Relaxed structures from a DFT study of interstitial H near the interface of SiO2 on the polar faces of GaN

They can include metastable forms and reference structures, such as a clean host or a free molecule. Learned potentials proposed many of the starting structures, and made any amorphous part.

A periodic cell (Ga158H13N150O146Si66, charge -1), relaxed in HSE06:
533
Lattice="11.0371 11.4701 0 -11.9201 11.4701 0 0.483 -0.349 25.1699" pbc="T T T"
N -9.176 8.863 0.45
N 2.283 8.858 0.41
N -3.023 7.224 0.515
N -3.443 18.674 0.484
N -6.888 11.132 0.623
N 4.596 11.126 0.574
N -2.093 4.204 0.704
N 3.23 5.757 0.729
N 0.116 6.498 0.724
N -6.07 8.029 0.703
N 5.419 8.028 0.66
N -2.534 15.663 0.711
N 5.805 16.368 0.749
N 2.784 17.21 0.725
N -0.316 17.96 0.729
N -0.774 9.579 0.834
N 7.722 10.369 0.818
N -5.673 16.375 0.757
N -1.217 21.053 0.837
N -1.169 1.196 0.916
N 1.013 3.483 0.864
N -3.763 10.37 0.86
N -10.029 11.946 0.859
N 1.46 11.939 0.856
N -1.605 12.671 0.923
N -4.725 13.415 0.916
N 6.763 13.432 0.861
N 0.572 14.946 0.864
N -7.809 14.21 0.981
N 3.671 14.188 0.977
Ga -7.41 9.365 1.232
Ga 4.061 9.357 1.183
Ga -3.466 5.447 1.268
Ga 1.881 7.079 1.271
Ga -1.225 7.751 1.264
Ga -4.283 8.563 1.336
Ga 7.213 8.554 1.293
Ga -10.458 10.104 1.327
Ga 1.03 10.099 1.323
Ga 6.323 11.616 1.346
Ga -3.903 16.919 1.27
Ga 1.443 18.542 1.276
Ga -1.663 19.219 1.258
Ga -2.502 2.448 1.438
Ga 2.767 4.019 1.45
Ga -0.354 4.756 1.371
Ga 5.005 6.245 1.397
Ga -5.165 11.603 1.402
Ga 3.295 12.344 1.387
Ga -8.204 12.373 1.37
Ga 2.329 15.466 1.446
Ga -0.793 16.219 1.374
Ga 4.556 17.685 1.379
Ga 0.558 1.716 1.509
Ga -2.025 10.902 1.505
Ga 9.431 10.897 1.52
Ga 0.131 13.179 1.512
Ga -2.942 13.916 1.451
Ga -6.042 14.683 1.541
Ga 5.44 14.666 1.525
N 4.008 9.31 3.127
N 7.251 8.495 3.203
N -7.393 9.332 3.229
N -1.649 19.248 3.245
N -0.334 4.736 3.325
N -3.422 5.511 3.258
N -6.495 6.273 3.318
N 4.995 6.312 3.333
N 1.882 7.046 3.251
N -1.235 7.786 3.25
N -4.295 8.55 3.286
N 0.999 10.082 3.282
N 6.33 11.681 3.272
N -8.247 12.375 3.345
N -0.77 16.198 3.329
N -3.855 16.959 3.258
N 1.464 18.524 3.256
N 0.572 21.551 3.288
N 0.575 1.687 3.427
N -2.518 2.464 3.388
N 2.767 3.998 3.38
N 9.381 10.847 3.436
N -2.071 10.855 3.426
N -5.175 11.606 3.358
N 3.264 12.339 3.356
N 0.148 13.15 3.43
N -2.967 13.912 3.4
N 5.422 14.689 3.437
N 2.331 15.45 3.377
N -6.054 14.683 3.451
Ga 0.117 6.532 3.907
Ga -2.976 7.272 3.939
Ga -6.071 8.063 3.926
Ga -9.139 8.826 3.933
Ga 2.334 8.823 3.908
Ga -0.316 18 3.906
Ga -3.401 18.73 3.918
Ga -1.202 21.025 3.947
Ga 0.998 3.486 3.998
Ga -2.103 4.255 3.964
Ga -5.166 5.012 3.98
Ga 3.232 5.801 3.952
Ga 5.442 8.183 3.953
Ga -0.744 9.551 3.95
Ga -3.85 10.328 3.976
Ga 7.527 10.296 3.988
Ga 4.627 11.004 3.98
Ga -6.941 11.093 3.967
Ga 1.492 11.847 3.969
Ga -10.017 11.857 3.969
Ga -1.628 12.647 4.029
Ga 9.829 12.636 4.024
Ga -4.733 13.389 4.015
Ga 6.752 13.398 3.993
Ga 3.65 14.134 4.004
Ga -7.839 14.169 4.008
Ga 0.563 14.948 4
Ga -2.545 15.716 3.968
Ga -5.613 16.506 3.984
Ga 2.777 17.243 3.95
H 5.829 9.788 4.61
N 0.993 3.466 5.93
N -2.111 4.252 5.916
N -5.176 5.009 5.929
N 3.22 5.757 5.901
N 0.124 6.528 5.881
N -2.976 7.282 5.902
N -6.055 8.055 5.899
N -9.128 8.832 5.895
N 2.353 8.833 5.883
N -0.734 9.56 5.904
N -3.846 10.325 5.931
N -6.936 11.093 5.931
N -10.027 11.855 5.923
N 1.443 11.858 5.925
N 6.73 13.39 5.938
N 0.553 14.938 5.932
N -2.551 15.719 5.919
N -5.616 16.464 5.935
N 2.785 17.241 5.897
N -0.316 17.997 5.881
N -3.418 18.751 5.893
N -1.168 21.03 5.903
N -1.19 1.172 5.974
N 5.409 7.993 5.966
N 7.667 10.337 5.968
N 4.511 11.126 5.979
N -1.639 12.637 5.975
N -4.748 13.386 5.95
N -7.846 14.166 5.959
N 3.63 14.177 5.957
Ga -0.334 4.737 6.528
Ga 1.91 7.045 6.498
Ga -1.209 7.794 6.535
Ga -2.065 10.822 6.544
Ga -2.984 13.928 6.536
Ga 8.493 13.923 6.53
Ga 5.415 14.687 6.548
Ga -0.775 16.207 6.528
Ga 1.461 18.513 6.502
Ga -1.658 19.266 6.53
Ga 0.59 1.678 6.561
Ga 2.744 3.998 6.554
Ga -3.428 5.513 6.588
Ga 4.975 6.247 6.594
Ga -4.293 8.549 6.568
Ga 7.173 8.554 6.564
Ga -7.369 9.314 6.572
Ga 4.126 9.314 6.568
Ga 1.021 10.082 6.565
Ga 9.424 10.826 6.551
Ga -5.166 11.601 6.567
Ga 6.308 11.594 6.561
Ga -8.273 12.367 6.554
Ga 3.195 12.38 6.567
Ga 0.148 13.146 6.563
Ga -6.063 14.687 6.555
Ga 2.308 15.472 6.552
Ga -3.873 16.988 6.586
Ga 4.54 17.745 6.569
Ga 0.572 21.553 6.569
N 1.926 7.044 8.432
N 1.484 18.516 8.431
N 0.605 1.668 8.522
N 2.713 4.007 8.498
N -0.341 4.715 8.474
N -1.22 7.797 8.491
N -4.283 8.555 8.534
N 7.197 8.553 8.541
N -7.353 9.313 8.549
N 1.013 10.091 8.547
N -2.047 10.809 8.495
N 9.442 10.812 8.507
N -5.158 11.605 8.525
N 6.322 11.611 8.528
N -8.28 12.37 8.508
N 3.189 12.381 8.524
N 0.159 13.139 8.523
N -3.003 13.923 8.465
N 8.477 13.925 8.462
N -6.078 14.693 8.505
N 5.4 14.7 8.501
N 2.273 15.484 8.495
N -0.783 16.186 8.473
N 4.545 17.742 8.534
N -1.66 19.267 8.49
N 0.575 21.561 8.548
N -3.449 5.51 8.555
N 4.982 6.253 8.561
N 4.123 9.312 8.56
N -3.892 16.978 8.556
Ga 0.157 6.52 8.994
Ga -1.656 12.643 9.008
Ga 9.825 12.644 9.009
Ga -0.287 17.991 8.993
Ga -2.11 4.219 9.121
Ga 2.331 8.794 9.135
Ga -6.935 11.132 9.118
Ga 4.542 11.134 9.109
Ga -4.758 13.416 9.126
Ga 6.72 13.417 9.122
Ga -7.873 14.198 9.058
Ga 3.605 14.203 9.059
Ga -2.552 15.692 9.122
Ga 1.889 20.265 9.134
Ga 0.972 3.459 9.179
Ga 3.207 5.768 9.182
Ga -2.969 7.282 9.193
Ga -6.019 8.023 9.2
Ga 5.459 8.018 9.193
Ga -0.731 9.543 9.198
Ga -3.807 10.339 9.162
Ga 7.673 10.339 9.155
Ga -10.017 11.864 9.218
Ga 1.459 11.864 9.222
Ga 0.532 14.931 9.176
Ga -5.657 16.448 9.244
Ga 5.82 16.453 9.233
Ga 2.77 17.244 9.171
Ga -3.413 18.753 9.193
Ga -1.173 21.012 9.201
N 0.217 6.519 10.862
N -1.689 12.653 10.886
N 9.789 12.656 10.887
N -7.936 14.228 10.943
N 3.543 14.233 10.945
N -0.223 17.99 10.861
N -2.127 4.206 11.061
N 3.218 5.763 11.107
N 2.368 8.799 11.087
N -3.74 10.367 11.11
N 7.739 10.368 11.109
N -6.947 11.149 11.102
N 4.531 11.151 11.1
N -4.798 13.424 11.075
N 6.681 13.428 11.073
N -2.567 15.674 11.062
N 2.783 17.237 11.096
N 1.929 20.271 11.083
N 0.893 3.429 11.203
N -2.973 7.27 11.174
N 5.482 8.047 11.223
N -5.996 8.051 11.222
N -0.69 9.485 11.242
N 0.453 14.9 11.201
N -3.413 18.738 11.177
N -1.13 20.955 11.245
N -9.994 11.875 11.279
N 1.482 11.874 11.282
N -5.705 16.421 11.26
N 5.772 16.427 11.25
Ga 4.126 9.338 11.445
Ga -7.354 9.339 11.456
Ga -0.38 4.841 11.594
Ga -0.82 16.312 11.593
Ga 0.432 1.574 11.687
Ga -1.133 7.597 11.654
Ga -1.941 10.907 11.666
Ga 9.535 10.907 11.662
Ga -5.124 11.628 11.689
Ga 6.354 11.629 11.684
Ga -8.179 12.515 11.72
Ga 3.301 12.515 11.714
Ga -0.008 13.046 11.683
Ga -3.001 13.884 11.653
Ga 8.477 13.885 11.653
Ga -6.204 14.587 11.718
Ga 5.276 14.589 11.715
Ga -1.575 19.067 11.655
Ga 2.71 3.995 11.785
Ga -3.462 5.448 11.763
Ga 1.888 7.001 11.778
Ga 2.27 15.469 11.781
Ga -3.902 16.917 11.767
Ga 1.448 18.471 11.772
Ga -4.211 8.621 11.878
Ga 7.266 8.621 11.874
Ga 1.094 10.032 11.915
Ga 0.651 21.503 11.912
Ga 4.909 6.268 11.953
Ga 4.468 17.738 11.952
O -0.853 6.035 13.052
O -1.289 17.502 13.052
O -0.969 11.794 13.173
O 10.514 11.799 13.172
O -7.047 13.523 13.203
O 4.438 13.528 13.2
H 2.712 3.915 13.314
H 1.659 6.944 13.291
H 2.271 15.408 13.311
H 1.231 18.413 13.287
O -5.275 11.321 13.433
O 6.207 11.327 13.43
O -2.97 13.469 13.419
O 8.511 13.472 13.419
O -3.294 5.302 13.554
O -3.729 16.763 13.556
O -4.083 8.955 13.67
O 7.395 8.956 13.667
O -9.994 9.766 13.656
O 1.473 9.767 13.663
O 4.78 6.378 13.783
O 4.339 17.855 13.78
Si -1.876 5.575 14.238
Si -2.096 12.401 14.238
Si 9.384 12.402 14.236
Si -2.312 17.042 14.238
Si -4.408 10.372 14.389
Si 7.071 10.374 14.385
O -2.985 11.132 14.736
O 8.496 11.132 14.732
Si -6.972 13.891 14.805
Si 4.51 13.89 14.802
O 3.145 8.065 14.926
Si -9.098 9.487 14.947
Si 2.376 9.485 14.948
O -5.869 15.097 14.882
O 5.612 15.097 14.886
O 2.704 19.535 14.935
O -1.342 4.254 14.975
O -7.93 10.623 14.971
O 3.542 10.624 14.975
O -1.775 15.724 14.976
Si 3.919 6.662 15.116
Si 3.48 18.131 15.117
O 2.807 5.476 15.314
O -1.866 6.822 15.272
O -8.419 14.38 15.331
O 3.06 14.378 15.321
O 2.367 16.945 15.31
O -2.307 18.292 15.268
O -0.895 1.679 15.454
O -1.336 13.148 15.453
O 0.974 3.495 15.686
O -5.372 10.25 15.701
O 6.105 10.251 15.695
O -6.508 12.664 15.736
O 4.969 12.663 15.733
O 0.536 14.962 15.693
Si -0.592 3.199 15.933
Si 2.483 4.017 15.927
Si -1.031 14.667 15.935
Si 2.047 15.485 15.922
O -4.11 5.823 16.036
Si -6.741 11.075 15.977
Si 4.737 11.074 15.975
O -4.558 17.301 16.028
Si -5.148 15.774 16.166
Si 6.334 15.768 16.172
O 1.516 9.559 16.301
O 1.075 21.044 16.295
Si -2.964 6.927 16.439
Si -3.408 18.401 16.432
O -6.698 6.756 16.532
O 4.776 6.762 16.532
O -3.299 8.502 16.67
O 8.183 8.506 16.662
O -4.019 14.76 16.706
O 7.46 14.751 16.711
O -0.992 9.85 16.856
O -1.432 21.332 16.853
O -6.297 15.899 17.305
O 5.187 15.896 17.312
O -1.133 3.33 17.472
O 2.617 4.111 17.511
Si -2.468 9.633 17.494
Si 0.48 9.579 17.508
Si 9.012 9.639 17.488
O -7.231 10.797 17.491
O 4.251 10.796 17.491
O -1.576 14.798 17.472
O 2.195 15.578 17.504
Si 0.041 21.058 17.504
O -3.377 10.957 17.686
O 8.099 10.959 17.684
Si 5.266 5.92 17.85
O -2.365 6.448 17.862
Si 4.829 17.388 17.853
O -2.811 17.917 17.853
Si -3.105 14.66 18.047
Si -2.66 3.187 18.051
O 0.522 8.157 18.304
O 0.085 19.633 18.293
O -10.583 10.792 18.523
O 0.889 10.788 18.521
O -4.876 6.415 18.683
O 6.598 6.415 18.68
O -3.359 13.277 18.821
O 8.127 13.275 18.827
Si 2.743 4.854 18.918
O 4.061 5.803 18.914
Si 2.307 16.324 18.911
O 3.625 17.274 18.917
O -2.108 9.19 19.013
O 9.375 9.192 19.006
Si -7.042 11.278 19.024
Si 4.437 11.277 19.024
Si -3.914 11.774 18.994
Si 7.565 11.773 18.996
O -3.119 4.348 19.094
Si -3.343 5.955 19.059
O -3.564 15.82 19.091
Si -3.788 17.427 19.052
O 1.456 5.79 19.206
O -5.5 11.725 19.159
O 5.978 11.73 19.159
O 1.018 17.262 19.182
O -7.924 12.616 19.276
O 3.548 12.611 19.273
Si 0.986 7.288 19.595
Si 0.551 18.759 19.578
O 2.901 3.638 19.949
O 2.452 15.11 19.944
O -7.459 10.037 20.005
O 4.021 10.032 20.001
Si -10.728 11.318 20.055
Si 0.748 11.32 20.052
O 2.266 8.03 20.236
O 1.832 19.497 20.225
O 1.658 1.38 20.287
O -3.327 11.075 20.338
O 8.151 11.068 20.336
O 1.206 12.855 20.276
Si -8.787 13.555 20.287
Si 2.685 13.555 20.28
O -2.879 6.615 20.448
Si -2.047 10.098 20.36
Si 9.435 10.098 20.354
O -3.319 18.09 20.435
O -0.786 11.095 20.48
O 10.692 11.101 20.472
O -0.255 7.126 20.644
O -0.687 18.592 20.628
Si -8.613 9.354 20.935
Si 2.866 9.36 20.937
O -9.812 10.432 21.037
O 1.674 10.444 21.033
Si -1.715 7.358 21.295
Si -2.147 18.825 21.279
O -2 8.944 21.471
O -2.426 20.41 21.461
O -7.947 13.656 21.658
O 3.522 13.659 21.651
O 4.906 11.517 22.337
O -6.576 11.515 22.363
O -8.24 8.91 22.455
O 3.23 8.923 22.462
O -1.839 6.761 22.817
Si -7.085 12.96 22.816
Si 4.388 12.953 22.801
O -2.26 18.214 22.794
O -5.759 8.971 23.431
O 5.741 8.953 23.376
O 4.922 4.477 23.518
O -0.421 4.618 23.542
O 1.107 7.658 23.499
O 4.494 15.977 23.499
O 0.692 19.123 23.529
O -1.672 2.247 23.62
O -3.112 4.417 23.642
O 2.337 5.057 23.579
O 6.986 6.563 23.636
O -5.871 13.725 23.572
O -2.123 13.711 23.625
O 5.595 13.729 23.556
O -3.549 15.885 23.648
O -0.856 16.075 23.555
O 1.899 16.522 23.566
O 1.124 1.183 23.75
O -4.507 6.581 23.666
O 4.288 6.913 23.793
O 8.339 8.631 23.815
O -3.162 8.651 23.838
Si 2.275 8.707 23.779
Ga -5.878 10.711 23.805
O -1.574 10.664 23.845
Ga 5.611 10.692 23.767
O 9.919 10.658 23.814
O -4.134 11.232 23.828
O 7.357 11.211 23.776
O 0.682 12.664 23.759
O 3.831 18.398 23.826
Si 1.864 20.171 23.789
Ga 0.771 5.91 23.937
Si -2.954 7.066 23.948
O -9.791 10.211 23.876
O 1.651 10.216 23.864
O 3.252 12.527 23.94
Ga 0.335 17.371 23.943
Si -3.38 18.515 23.925
O -8.224 12.537 23.958
Ga -5.313 15.491 23.981
Ga 6.164 15.482 23.97
Ga -0.622 0.894 24.116
Si -1.679 3.783 24.052
Si 3.787 5.396 24.105
Si -5.744 7.571 24.107
Si 5.749 7.56 24.07
Ga -1.06 12.371 24.122
Si -2.12 15.246 24.06
Si 3.344 16.864 24.101
Si 8.456 10.166 24.231
Si -3.036 10.18 24.264
Si -9.596 11.759 24.273
Si 1.881 11.758 24.271
H 1.508 3.079 25.013
H -0.35 9.351 24.99
H 7.226 13.074 25.008
H 1.064 14.537 25.013
H -0.798 20.833 24.994
H -4.273 13.033 25.062
H 4.223 13.841 25.132
H -7.25 13.878 25.137
